Relaxed point defects in Cs2MgH12Se2O14 (P21/c)

Each is one defect in a periodic cell, named by the atoms that it adds and removes. Nearby atoms may have rearranged, and its site needn't be the most stable one. Unless it was free, the lattice is the bulk crystal's, which may come from another functional.

One Mg vacancy (Cs8H48Mg3O56Se8, charge -2), loosely relaxed in r2SCAN:
123
Lattice="3.8323 0 9.1214 9.1146 0 -9.0939 0 12.9966 0" pbc="T T T"
O 9.371 1.689 -7.844
O 9.064 8.589 -7.801
H 8.868 10.316 -7.52
O 8.61 11.256 -7.407
H 8.947 1.501 -6.991
H 7.973 5.192 -7.021
H 7.813 7.956 -6.749
H 8.846 11.506 -6.488
O 8.218 5.003 -6.082
O 7.135 7.75 -6.064
H 8.076 4.042 -5.897
O 7.895 2.389 -5.464
H 10.205 7.112 -5.538
Se 6.337 1.842 -5.356
O 5.297 3.125 -5.173
O 8.987 12.131 -4.854
O 9.619 7.233 -4.753
H 5.771 4.647 -4.716
Mg 7.775 6.404 -4.605
O 5.912 5.592 -4.458
H 9.698 8.181 -4.495
O 6.163 0.827 -4.058
O 9.994 9.769 -4.033
H 5.398 5.705 -3.627
Se 9.026 11.043 -3.614
H 7.37 8.774 -3.278
O 7.483 10.479 -3.289
Cs 3.23 1.899 -3.2
Cs 9.939 1.754 -3.11
O 8.472 5.136 -3.12
O 7.276 7.801 -3.129
H 9.326 5.39 -2.689
H 2.828 5.391 -2.594
H 6.675 1.169 -2.462
H 7.852 4.818 -2.43
O 3.228 11.96 -2.36
O 9.665 11.774 -2.284
H 7.522 7.655 -2.189
O 4.553 5.581 -2.116
O 10.889 5.878 -2.112
H 6.394 11.316 -2.135
H 4.893 11.795 -1.836
O 6.963 1.357 -1.533
H 6.847 2.326 -1.399
O 5.788 11.655 -1.437
O 6.673 4.079 -1.289
Cs 4.531 8.509 -1.267
Cs 11.071 8.788 -1.201
H 12.163 12.047 -0.981
Se 5.162 4.649 -0.884
Se 11.442 4.882 -0.891
H 8.839 12.132 -0.911
O 10.442 3.586 -0.778
O 4.147 3.361 -0.676
O 1.506 7.261 -0.509
O 7.735 7.449 -0.468
O 11.185 0.486 -0.42
H 2.271 12.523 -0.407
H 11.951 1.086 -0.285
H 4.568 1.789 -0.222
O 8.316 12.147 -0.066
Mg 6.475 0.002 0.008
O 4.634 0.855 0.087
H 8.38 11.214 0.248
H 1.068 11.873 0.283
H 10.732 0.486 0.436
O 1.805 12.492 0.443
O 5.218 5.559 0.486
O 11.425 5.74 0.525
O 8.795 9.645 0.715
O 2.496 9.399 0.81
H 4.123 0.867 0.937
Se 1.494 8.105 0.916
Se 7.782 8.353 0.906
H 0.821 0.919 1.015
Cs 1.856 4.196 1.238
Cs 8.406 4.492 1.289
O 6.269 8.921 1.307
H 6.098 10.677 1.42
O 7.165 1.348 1.457
O 5.986 11.648 1.551
H 8.06 1.206 1.855
O 2.049 7.105 2.133
O 8.38 7.417 2.141
H 6.56 1.685 2.157
H 5.417 5.35 2.213
O 3.304 1.212 2.314
O 9.726 1.043 2.383
H 5.079 8.177 2.448
H 6.277 11.836 2.479
H 10.098 7.613 2.622
H 3.606 7.602 2.708
O 4.459 7.862 3.139
Cs 3.012 11.237 3.134
O 5.662 5.203 3.153
Cs 9.726 11.109 3.228
O 5.472 2.525 3.315
H 5.572 4.228 3.3
Se 3.932 1.956 3.642
H 7.528 7.292 3.652
O 2.953 3.226 4.049
O 6.787 12.172 4.081
H 3.24 4.81 4.513
O 7.019 7.407 4.485
Mg 5.151 6.597 4.63
H 7.165 8.352 4.74
O 3.313 5.758 4.773
O 3.972 0.875 4.889
O 7.651 9.871 5.195
Se 6.617 11.16 5.38
O 5.056 10.617 5.488
H 2.723 5.874 5.556
H 4.857 8.96 5.915
O 5.793 5.253 6.09
O 4.703 8.001 6.101
H 4.115 1.495 6.525
H 5.115 5.042 6.773
H 4.951 7.812 7.04
H 4.017 11.439 7.017
O 4.354 1.748 7.44
H 4.082 2.684 7.559
O 3.875 4.408 7.83
O 3.608 11.274 7.884

One H vacancy (Cs8H47Mg4O56Se8, charge -1), loosely relaxed in r2SCAN:
123
Lattice="3.8323 0 9.1214 9.1146 0 -9.0939 0 12.9966 0" pbc="T T T"
O 8.98 8.95 -7.979
H 8.817 10.623 -7.762
O 9.718 1.354 -7.62
O 8.701 11.593 -7.595
H 9.076 1.598 -6.919
H 8.05 5.145 -6.876
H 8.04 8.074 -6.669
H 8.904 11.759 -6.645
H 6.557 7.629 -6.323
O 8.306 4.943 -5.943
O 7.451 7.767 -5.943
H 8.131 3.984 -5.807
Cs 5.952 10.966 -5.756
O 7.922 2.265 -5.698
Se 6.353 1.809 -5.394
O 5.409 3.159 -5.236
O 9.045 12.13 -4.957
H 5.945 4.757 -4.725
H 10.078 7.905 -4.606
O 6.066 5.684 -4.422
Mg 8.055 6.393 -4.449
O 9.96 6.979 -4.35
O 6.253 0.891 -4.024
O 10.228 9.895 -3.987
H 5.477 5.756 -3.641
Se 9.198 11.13 -3.649
Cs 9.758 1.969 -3.161
H 7.589 8.765 -3.152
O 7.706 10.527 -3.206
O 8.434 4.986 -2.963
O 7.414 7.808 -2.988
H 9.293 5.134 -2.491
H 6.67 1.212 -2.41
O 9.813 12.017 -2.379
O 3.352 12.082 -2.425
H 7.734 4.756 -2.315
O 4.394 5.443 -2.23
H 7.671 7.649 -2.052
H 6.518 11.337 -2.11
O 10.874 5.333 -1.971
H 4.995 11.804 -1.897
H 11.463 11.764 -1.852
O 6.939 1.39 -1.475
Cs 11.002 8.277 -1.467
O 5.858 11.64 -1.447
H 6.757 2.348 -1.319
Cs 4.639 8.404 -1.265
O 6.513 4.059 -1.218
Se 4.972 4.615 -0.911
H 8.893 12.234 -0.918
H 2.428 12.355 -0.938
Se 11.546 4.542 -0.698
O 3.979 3.324 -0.629
O 1.397 7.433 -0.559
O 10.587 3.23 -0.356
O 7.962 7.369 -0.34
H 4.484 1.767 -0.16
O 8.34 12.162 -0.107
O 1.887 12.251 -0.127
Mg 6.48 0 0.014
H 10.978 1.698 -0.043
Mg 0.003 12.989 0.006
O 4.618 0.835 0.134
H 1.977 11.287 0.091
O 11.066 0.732 0.167
H 8.473 11.232 0.192
O 4.985 5.625 0.397
O 2.374 9.758 0.414
O 11.595 5.538 0.622
Se 1.411 8.447 0.75
O 8.976 9.677 0.669
H 4.064 0.759 0.945
H 10.523 0.623 0.977
Se 7.985 8.387 0.962
Cs 8.333 4.596 1.312
O 6.444 8.94 1.279
H 6.203 10.65 1.357
O 7.098 1.357 1.478
Cs 1.936 4.723 1.472
O 6.022 11.609 1.508
H 1.488 1.224 1.887
H 7.96 1.19 1.929
O 2.062 7.67 2.045
H 6.439 1.657 2.142
H 5.298 5.339 2.104
O 8.573 7.564 2.279
O 3.144 0.974 2.406
H 5.22 8.228 2.375
H 6.282 11.787 2.444
O 9.594 0.903 2.466
H 3.665 7.842 2.559
O 5.567 5.172 3.036
O 4.527 7.989 3.026
O 5.25 2.458 3.248
H 5.387 4.215 3.195
Cs 3.211 11.022 3.201
Se 3.751 1.863 3.677
H 7.493 7.236 3.689
O 2.719 3.107 3.994
O 6.675 12.092 4.07
O 3.033 5.965 4.409
H 2.923 5.011 4.544
Mg 4.928 6.578 4.509
O 6.905 7.303 4.471
H 1.945 6.459 4.582
H 7.021 8.231 4.774
O 3.881 0.875 4.995
O 7.547 9.829 5.275
Se 6.592 11.173 5.438
Cs 6.998 2.022 5.799
O 5.03 10.705 5.754
H 4.832 8.98 5.866
O 5.536 5.201 5.992
O 4.661 8.02 6.005
H 6.424 5.347 6.383
H 4.043 1.226 6.688
H 4.934 4.901 6.709
H 4.918 7.821 6.939
H 3.874 11.38 6.961
O 4.252 1.39 7.636
O 3.232 11.632 7.659
H 4.135 2.36 7.803
O 3.969 4.031 7.999

One interstitial Cs atom (Cs9H48Mg4O56Se8, charge +1), relaxed in r2SCAN:
125
Lattice="3.8323 0 9.1214 9.1146 0 -9.0939 0 12.9966 0" pbc="T T T"
O 8.783 8.801 -7.885
H 8.649 10.585 -7.858
O 8.56 11.549 -7.678
H 7.937 5.258 -7.048
H 9.146 1.588 -6.907
H 7.727 8.106 -6.696
H 8.798 11.669 -6.731
O 8.199 5.094 -6.111
H 8.096 4.125 -5.959
O 7.092 7.84 -5.99
O 7.986 2.397 -5.815
Cs 5.921 10.97 -5.83
H 10.154 7.223 -5.553
Se 6.479 1.845 -5.378
O 5.442 3.122 -5.217
O 8.979 11.921 -5.056
H 5.825 4.685 -4.78
O 9.609 7.268 -4.74
Mg 7.743 6.454 -4.595
O 5.871 5.632 -4.497
H 9.675 8.203 -4.437
O 6.537 0.965 -3.985
O 9.983 9.727 -3.817
H 5.324 5.647 -3.682
Se 9.039 11.071 -3.649
Cs 9.778 2.002 -3.361
H 7.403 8.808 -3.192
O 8.359 5.106 -3.14
O 7.307 7.838 -3.064
O 7.533 10.596 -3.14
H 9.244 5.249 -2.726
O 9.788 12.047 -2.531
H 6.889 1.348 -2.359
H 7.723 4.846 -2.439
O 4.372 5.29 -2.252
O 3.443 12.017 -2.257
O 10.876 5.477 -2.228
H 7.534 7.676 -2.119
H 6.679 11.457 -1.979
H 11.338 11.735 -1.893
H 5.233 12.068 -1.811
Cs 4.499 8.119 -1.502
O 7.178 1.567 -1.44
O 12.183 11.628 -1.396
H 6.971 2.525 -1.309
Cs 10.88 8.328 -1.275
O 6.069 11.889 -1.33
O 6.601 4.165 -1.197
H 2.213 12.246 -1.054
H 9.108 12.283 -1.002
Se 5.012 4.548 -0.907
Se 11.436 4.603 -0.928
O 10.423 3.314 -0.717
O 4.123 3.181 -0.634
O 0.995 7.069 -0.457
O 7.658 7.449 -0.403
O 1.646 12.102 -0.261
H 1.556 11.121 -0.188
H 4.735 1.764 -0.127
H 10.882 1.843 -0.122
O 8.621 12.258 -0.148
Mg 12.817 0.034 0.03
Mg 6.881 0.241 0.09
O 2 9.478 0.078
H 8.645 11.318 0.139
O 11.04 0.919 0.192
O 4.933 0.891 0.306
O 4.876 5.58 0.373
O 11.387 5.556 0.416
O 8.856 9.671 0.608
Se 1.145 8.217 0.718
Cs 4.168 11.04 0.802
Se 7.802 8.436 0.908
H 10.493 0.806 1
H 4.385 0.924 1.13
Cs 1.825 4.515 1.184
Cs 8.397 4.649 1.314
O 6.326 9.091 1.329
O 0.652 1.26 1.497
O 7.377 1.622 1.522
H 6.821 10.866 1.64
O 6.811 11.842 1.752
H 1.533 1.106 1.895
H 8.203 1.381 2.018
O 1.961 7.572 2.011
H 5.286 5.347 2.059
H 6.663 1.83 2.161
O 8.388 7.557 2.187
O 3.323 0.851 2.427
O 9.697 0.87 2.544
H 5.136 8.246 2.455
H 3.609 7.806 2.625
H 10.041 7.708 2.717
H 6.669 12.005 2.719
O 5.556 5.202 2.996
O 4.45 7.984 3.108
H 5.46 4.235 3.158
O 5.354 2.46 3.266
Se 3.833 1.9 3.625
H 7.482 7.295 3.643
O 2.774 3.16 3.705
Cs 3.128 11.226 4.151
H 3.142 4.761 4.268
O 6.329 12.144 4.342
Mg 5.067 6.535 4.536
O 6.937 7.379 4.459
O 3.21 5.693 4.576
H 7.041 8.324 4.715
O 3.813 1.058 5.044
O 7.588 9.892 5.221
H 2.654 5.728 5.388
Se 6.591 11.14 5.627
Cs 7.066 1.992 5.804
O 5.65 5.107 5.949
O 4.631 7.846 6.099
H 4.865 8.802 6.083
O 5.136 10.531 6.156
H 6.531 5.193 6.381
H 4.996 4.827 6.627
H 4.056 1.273 6.712
H 4.756 7.548 7.036
H 3.785 11.295 7.12
O 4.253 1.413 7.666
H 4.09 2.377 7.815
O 3.862 4.07 7.833

One interstitial H atom (Cs8H49Mg4O56Se8, charge +1), relaxed in r2SCAN:
125
Lattice="3.8323 0 9.1214 9.1146 0 -9.0939 0 12.9966 0" pbc="T T T"
O 9.017 9.038 -7.816
H 8.879 10.738 -7.724
O 8.802 11.713 -7.575
H 9.117 1.709 -6.972
H 8.016 5.281 -6.987
H 7.828 8.168 -6.658
H 8.993 11.862 -6.621
O 8.273 5.109 -6.05
O 7.19 7.864 -5.98
O 7.918 2.385 -5.855
H 8.128 4.144 -5.907
Cs 6.016 11.066 -5.795
Se 6.374 1.874 -5.505
H 10.234 7.304 -5.455
O 5.397 3.19 -5.293
O 9.202 12.05 -4.897
H 5.852 4.74 -4.766
O 9.679 7.331 -4.648
Mg 7.819 6.487 -4.539
O 5.954 5.663 -4.435
H 9.775 8.254 -4.315
O 6.357 0.923 -4.155
O 10.211 9.808 -3.756
H 5.4 5.691 -3.625
Se 9.216 11.11 -3.539
Cs 9.626 1.937 -3.268
H 7.494 8.83 -3.16
O 7.68 10.574 -3.18
O 8.445 5.124 -3.091
O 7.358 7.863 -3.023
H 2.783 5.235 -2.67
H 9.318 5.275 -2.657
H 6.597 1.134 -2.455
H 7.799 4.813 -2.422
O 3.238 12.115 -2.45
O 9.812 12.012 -2.277
O 4.439 5.344 -2.172
O 10.974 5.539 -2.16
H 7.612 7.692 -2.086
H 6.534 11.256 -2.079
H 5.019 11.72 -1.935
H 11.463 11.836 -1.729
H 2.62 12.096 -1.624
O 6.777 1.281 -1.497
H 6.71 2.258 -1.355
O 5.833 11.529 -1.438
O 6.599 3.963 -1.29
Cs 4.622 8.265 -1.204
Cs 11.026 8.417 -1.149
Se 5.072 4.49 -0.894
Se 11.559 4.644 -0.889
H 8.85 12.22 -0.845
O 10.56 3.342 -0.687
O 4.08 3.196 -0.604
O 7.878 7.428 -0.385
O 1.405 7.511 -0.425
H 4.373 1.612 -0.17
H 11 1.813 -0.17
O 2.032 12.257 -0.222
Mg 0.039 0.106 0.023
O 8.279 12.137 -0.048
Mg 6.402 12.919 0.013
O 11.123 0.881 0.137
H 2.115 11.318 0.143
H 2.827 12.775 0.054
O 4.426 0.682 0.183
H 8.411 11.207 0.253
O 5.11 5.485 0.422
O 11.551 5.592 0.462
O 2.411 9.82 0.571
O 8.877 9.67 0.779
H 10.549 0.806 0.935
Se 1.429 8.513 0.883
Se 7.885 8.362 0.975
H 4.105 0.782 1.125
Cs 8.379 4.554 1.208
Cs 1.936 4.68 1.29
O 6.343 8.885 1.332
H 6.075 10.575 1.345
O 7.006 1.276 1.455
O 0.69 1.437 1.47
O 5.88 11.536 1.479
H 7.905 1.16 1.842
H 1.536 1.279 1.95
H 6.4 1.62 2.149
H 5.401 5.26 2.109
O 8.48 7.455 2.234
O 2.077 7.688 2.168
O 9.593 0.982 2.353
H 6.169 11.737 2.393
O 3.178 0.896 2.458
H 5.248 8.164 2.488
H 10.147 7.706 2.714
H 3.712 7.783 2.715
O 5.625 5.098 3.056
H 5.472 4.136 3.201
O 4.586 7.885 3.161
O 5.272 2.401 3.282
Cs 3.146 10.969 3.367
Se 3.766 1.837 3.705
H 7.595 7.206 3.703
O 2.73 3.102 3.911
O 6.539 12.062 4.079
H 3.173 4.705 4.367
O 7.04 7.271 4.515
O 3.272 5.652 4.617
Mg 5.15 6.46 4.564
H 7.137 8.201 4.8
O 3.839 0.894 5.055
O 7.574 9.867 5.314
H 2.727 5.746 5.431
Se 6.493 11.09 5.385
Cs 7.085 2.125 5.735
O 4.994 10.592 5.837
H 4.768 8.788 5.907
O 5.738 5.108 6.019
O 4.664 7.83 6.074
H 4.119 1.265 6.714
H 5.084 4.833 6.703
H 4.91 7.695 7.02
H 3.836 11.405 7.013
O 4.381 1.448 7.647
O 3.256 11.707 7.738
H 4.216 2.414 7.79
O 3.989 4.116 7.87

One interstitial H atom (Cs8H49Mg4O56Se8, charge -1), loosely relaxed in r2SCAN:
125
Lattice="3.8323 0 9.1214 9.1146 0 -9.0939 0 12.9966 0" pbc="T T T"
O 8.87 8.917 -7.812
H 8.724 10.666 -7.744
O 8.624 11.635 -7.589
H 9.078 1.673 -6.972
H 8.064 5.271 -6.954
H 7.765 8.139 -6.616
H 8.862 11.785 -6.643
O 8.297 5.101 -6.013
H 8.142 4.138 -5.87
O 7.131 7.818 -5.94
O 7.93 2.397 -5.812
Se 6.396 1.849 -5.461
H 10.162 7.252 -5.432
O 5.384 3.144 -5.276
O 9.153 12.077 -4.983
H 5.849 4.689 -4.738
O 9.659 7.299 -4.587
Mg 7.795 6.487 -4.5
O 5.967 5.612 -4.418
H 9.75 8.241 -4.309
O 6.396 0.931 -4.093
O 10.186 9.817 -3.897
H 5.393 5.675 -3.623
Se 9.18 11.106 -3.646
Cs 9.712 1.925 -3.306
O 7.658 10.555 -3.276
O 8.466 5.073 -3.093
H 7.52 8.759 -3.086
O 7.397 7.799 -2.92
H 2.857 5.249 -2.737
H 9.324 5.273 -2.652
H 6.748 1.166 -2.401
H 7.813 4.817 -2.406
O 9.808 12 -2.394
O 3.349 12.009 -2.267
O 4.481 5.462 -2.192
O 11.004 5.51 -2.152
H 6.533 11.323 -2.122
H 7.742 7.622 -1.982
H 5.02 11.772 -1.833
H 11.451 11.757 -1.846
O 7.029 1.329 -1.472
O 5.905 11.62 -1.429
O 12.326 11.636 -1.406
H 6.864 2.286 -1.312
O 6.62 4.031 -1.297
Cs 4.672 8.383 -1.296
Cs 11.048 8.425 -1.247
Se 5.097 4.581 -0.924
Se 11.618 4.598 -0.911
H 2.427 12.25 -0.844
H 8.943 12.212 -0.841
O 4.081 3.301 -0.672
O 10.6 3.313 -0.684
O 8.27 7.326 -0.495
O 1.326 7.443 -0.419
H 4.543 1.741 -0.197
H 10.979 1.77 -0.171
Mg 12.934 0.009 0.029
O 8.403 12.113 -0.031
O 1.854 12.205 -0.045
O 4.661 0.803 0.075
O 11.074 0.825 0.1
Mg 6.538 12.934 0.057
H 8.521 11.147 0.224
H 1.911 11.265 0.248
O 5.127 5.561 0.401
O 11.694 5.514 0.457
O 9.011 9.653 0.609
O 2.262 9.703 0.734
Se 7.896 8.381 0.802
H 4.118 0.712 0.886
H 10.521 0.735 0.908
Se 1.289 8.379 0.938
Cs 1.93 4.588 1.213
Cs 8.449 4.683 1.222
H 4.042 9.675 1.163
O 0.608 1.398 1.432
O 7.16 1.44 1.411
O 4.963 9.531 1.435
H 5.573 10.712 1.483
O 6.028 11.715 1.559
H 1.487 1.245 1.853
H 8.019 1.259 1.858
H 6.499 1.685 2.092
H 5.419 5.309 2.085
O 8.562 7.538 2.15
O 1.862 7.46 2.189
O 9.652 0.928 2.407
O 3.142 1.018 2.36
H 4.771 8.53 2.481
H 6.266 11.864 2.491
H 10.072 7.701 2.728
H 3.517 7.644 2.919
O 5.662 5.129 3.021
H 5.505 4.168 3.168
O 4.425 7.858 3.206
Cs 9.652 10.958 3.24
O 5.28 2.435 3.268
H 7.621 7.345 3.51
Cs 3.262 11.15 3.475
Se 3.744 1.909 3.624
O 2.743 3.206 3.849
O 6.52 12.135 4.261
H 3.22 4.746 4.366
O 7.083 7.352 4.353
Mg 5.217 6.539 4.505
O 3.343 5.68 4.654
H 7.166 8.271 4.689
O 3.749 0.963 4.979
O 7.571 9.852 5.299
H 2.796 5.758 5.466
Se 6.574 11.141 5.571
Cs 7.072 1.921 5.796
O 5.823 5.115 5.934
H 4.894 8.83 5.94
O 5.051 10.581 5.951
O 4.799 7.859 6.075
H 5.161 4.832 6.602
H 4.061 1.198 6.663
H 4.981 7.703 7.03
H 3.871 11.32 7.029
O 4.308 1.367 7.602
H 4.183 2.338 7.736
O 4.021 4.045 7.771

O in place of one H atom (Cs8H47Mg4O57Se8, charge +1), loosely relaxed in r2SCAN:
124
Lattice="3.8323 0 9.1214 9.1146 0 -9.0939 0 12.9966 0" pbc="T T T"
O 8.987 8.921 -7.683
H 8.806 10.658 -7.719
O 8.657 11.625 -7.594
H 7.997 5.234 -7.062
H 9.093 1.658 -6.967
H 8.891 11.798 -6.656
H 7.846 8.165 -6.596
O 8.231 5.068 -6.114
H 8.107 4.099 -5.958
O 7.164 7.846 -5.955
O 7.926 2.404 -5.814
Cs 5.929 11.121 -5.807
Se 6.393 1.881 -5.435
H 10.201 7.235 -5.406
O 5.418 3.186 -5.156
O 9.075 11.985 -4.922
H 5.825 4.767 -4.72
Mg 7.826 6.393 -4.611
O 9.621 7.305 -4.611
O 5.92 5.714 -4.448
H 9.736 8.236 -4.305
O 6.405 0.88 -4.12
O 10.178 9.775 -3.784
H 5.389 5.774 -3.617
Se 9.18 11.066 -3.561
Cs 9.714 1.919 -3.315
O 8.415 5.085 -3.158
O 7.657 10.493 -3.137
H 7.544 9.024 -2.937
O 7.419 7.992 -2.828
H 2.837 5.271 -2.659
H 9.281 5.261 -2.717
H 6.694 1.207 -2.453
H 7.763 4.799 -2.477
O 3.356 11.947 -2.395
O 9.791 11.988 -2.328
O 10.912 5.541 -2.159
O 4.504 5.592 -2.161
H 6.496 11.329 -2.047
H 11.479 11.785 -1.85
O 8.342 7.677 -1.793
H 4.973 11.764 -1.831
O 6.927 1.398 -1.513
H 6.788 2.368 -1.393
O 5.841 11.627 -1.379
O 6.632 4.101 -1.328
Cs 4.373 8.486 -1.29
Cs 11.317 8.467 -1.238
Se 11.516 4.632 -0.906
Se 5.128 4.688 -0.912
H 2.431 12.218 -0.908
H 8.89 12.329 -0.857
O 10.533 3.319 -0.696
O 4.102 3.424 -0.644
O 7.584 7.251 -0.637
O 1.365 7.476 -0.362
H 4.497 1.834 -0.18
H 10.984 1.755 -0.187
O 1.877 12.171 -0.098
O 8.323 12.231 -0.059
Mg 0.015 0.018 -0.007
Mg 6.438 0.065 0.01
O 11.082 0.821 0.116
O 4.579 0.886 0.079
H 8.376 11.277 0.138
H 1.979 11.247 0.225
O 11.5 5.582 0.447
O 5.232 5.653 0.425
O 8.814 9.561 0.399
Se 7.781 8.38 0.836
O 2.404 9.681 0.814
H 4.033 0.805 0.894
H 10.534 0.772 0.931
Se 1.401 8.384 1.016
Cs 1.907 4.541 1.233
O 6.272 8.899 1.202
Cs 8.378 4.345 1.258
H 6.045 10.725 1.34
O 0.627 1.368 1.448
O 7.058 1.382 1.484
O 5.969 11.68 1.522
H 1.505 1.233 1.876
H 7.928 1.215 1.918
O 8.418 7.367 1.949
H 5.414 5.297 2.12
H 6.405 1.664 2.165
O 1.995 7.442 2.247
O 3.154 1 2.387
O 9.596 1.036 2.4
H 5.099 8.117 2.469
H 6.216 11.814 2.47
H 10.185 7.633 2.668
H 3.602 7.695 2.786
O 5.635 5.117 3.064
H 5.481 4.152 3.205
O 4.491 7.861 3.185
O 5.287 2.433 3.299
Cs 3.216 11.11 3.394
Se 3.752 1.895 3.656
H 7.599 7.126 3.673
O 2.748 3.186 3.88
O 6.52 12.098 4.122
H 3.183 4.736 4.382
O 7.03 7.298 4.442
Mg 5.161 6.463 4.587
O 3.293 5.669 4.687
H 7.148 8.254 4.665
O 3.757 0.934 5
O 7.567 9.816 5.13
Se 6.569 11.104 5.438
H 2.733 5.729 5.494
O 5.052 10.545 5.836
Cs 7.058 1.927 5.858
H 4.911 8.831 5.93
O 5.799 5.113 6.029
O 4.796 7.862 6.09
H 4.05 1.234 6.672
H 5.144 4.832 6.705
H 5.017 7.705 7.034
H 3.888 11.36 6.983
O 4.29 1.401 7.614
O 3.241 11.639 7.666
H 4.144 2.365 7.763
O 3.943 4.116 7.834

O in place of one H atom (Cs8H47Mg4O57Se8, charge -1), relaxed in r2SCAN:
124
Lattice="3.8323 0 9.1214 9.1146 0 -9.0939 0 12.9966 0" pbc="T T T"
O 8.938 8.971 -7.847
H 8.869 10.718 -7.583
O 8.779 11.689 -7.444
H 9.127 1.628 -6.914
H 8.061 5.187 -6.944
H 7.809 7.965 -6.846
H 9.091 11.908 -6.529
O 7.194 7.541 -6.21
O 8.353 4.976 -6.028
H 8.142 4.021 -5.889
O 7.861 2.311 -5.81
Cs 6.077 10.535 -5.563
Se 6.321 1.776 -5.472
H 10.089 7.453 -5.32
O 9.689 12.402 -4.996
H 5.721 4.568 -4.868
O 5.883 5.497 -4.575
Mg 7.736 6.389 -4.59
O 9.499 7.438 -4.535
H 9.376 8.382 -4.275
O 6.243 1.043 -4.004
O 10.046 10.005 -3.87
H 5.361 5.621 -3.754
Se 9.345 11.487 -3.647
O 7.734 11.499 -3.388
Cs 9.744 2.076 -3.333
O 7.049 8.872 -3.253
O 8.426 4.995 -3.142
O 7.037 7.402 -2.97
H 9.264 5.227 -2.678
H 2.769 5.273 -2.708
H 7.748 4.771 -2.466
H 6.771 1.205 -2.406
O 3.289 12.011 -2.408
O 10.065 12.214 -2.322
O 4.416 5.461 -2.228
O 10.917 5.51 -2.116
H 7.473 7.376 -2.093
H 6.564 11.459 -2.133
H 5.022 11.811 -1.887
H 11.542 11.837 -1.75
O 7.031 1.39 -1.473
Cs 4.733 8.521 -1.441
Cs 10.903 8.52 -1.352
O 5.883 11.656 -1.445
H 6.836 2.346 -1.337
O 6.571 4.079 -1.314
Se 5.038 4.615 -0.946
Se 11.532 4.617 -0.854
H 2.459 12.263 -0.878
H 8.999 12.273 -0.913
O 4.056 3.31 -0.673
O 10.547 3.309 -0.625
O 1.327 7.402 -0.402
O 7.92 7.361 -0.379
H 4.551 1.767 -0.176
H 10.986 1.731 -0.061
O 8.402 12.165 -0.138
O 1.948 12.202 -0.04
Mg 6.543 12.985 -0.002
Mg 0.066 0.011 0.084
O 4.682 0.836 0.121
O 11.146 0.809 0.239
H 2.013 11.249 0.212
H 8.519 11.238 0.171
O 5.068 5.584 0.39
O 11.548 5.558 0.498
O 2.386 9.668 0.646
O 8.876 9.648 0.724
H 4.133 0.76 0.933
Se 1.353 8.405 0.909
Se 7.871 8.355 0.933
H 10.574 0.675 1.03
Cs 1.921 4.635 1.229
Cs 8.317 4.586 1.191
O 6.328 8.888 1.26
H 6.192 10.633 1.346
O 7.183 1.321 1.469
O 0.688 1.423 1.496
O 6.066 11.6 1.491
H 8.037 1.098 1.912
H 1.55 1.243 1.94
H 6.542 1.626 2.146
H 5.33 5.318 2.097
O 8.431 7.482 2.237
O 1.917 7.555 2.226
O 3.223 0.977 2.412
H 5.129 8.145 2.406
H 6.273 11.771 2.439
O 9.643 0.71 2.485
H 10.118 7.496 2.534
H 3.597 7.746 2.681
O 5.555 5.15 3.041
O 4.485 7.87 3.096
H 5.459 4.176 3.177
O 5.336 2.461 3.257
Cs 3.269 11.05 3.295
Se 3.808 1.92 3.646
O 9.116 3.07 3.64
H 7.52 7.257 3.666
O 2.795 3.22 3.81
O 6.34 12.125 4.141
H 3.15 4.771 4.368
O 6.964 7.32 4.477
Mg 5.102 6.518 4.564
O 3.23 5.706 4.674
H 7.04 8.266 4.747
O 3.834 1.041 5.037
O 7.419 9.849 5.145
H 2.702 5.746 5.503
Se 6.454 11.146 5.463
Cs 7.057 1.939 5.798
O 4.945 10.589 5.903
O 5.718 5.133 5.994
H 4.791 8.859 5.961
O 4.652 7.89 6.088
H 4.083 1.233 6.747
H 5.08 4.845 6.683
H 4.889 7.707 7.029
H 3.926 11.323 7.124
O 4.328 1.396 7.686
H 4.173 2.359 7.832
O 3.284 11.625 7.805
O 3.951 4.093 7.853
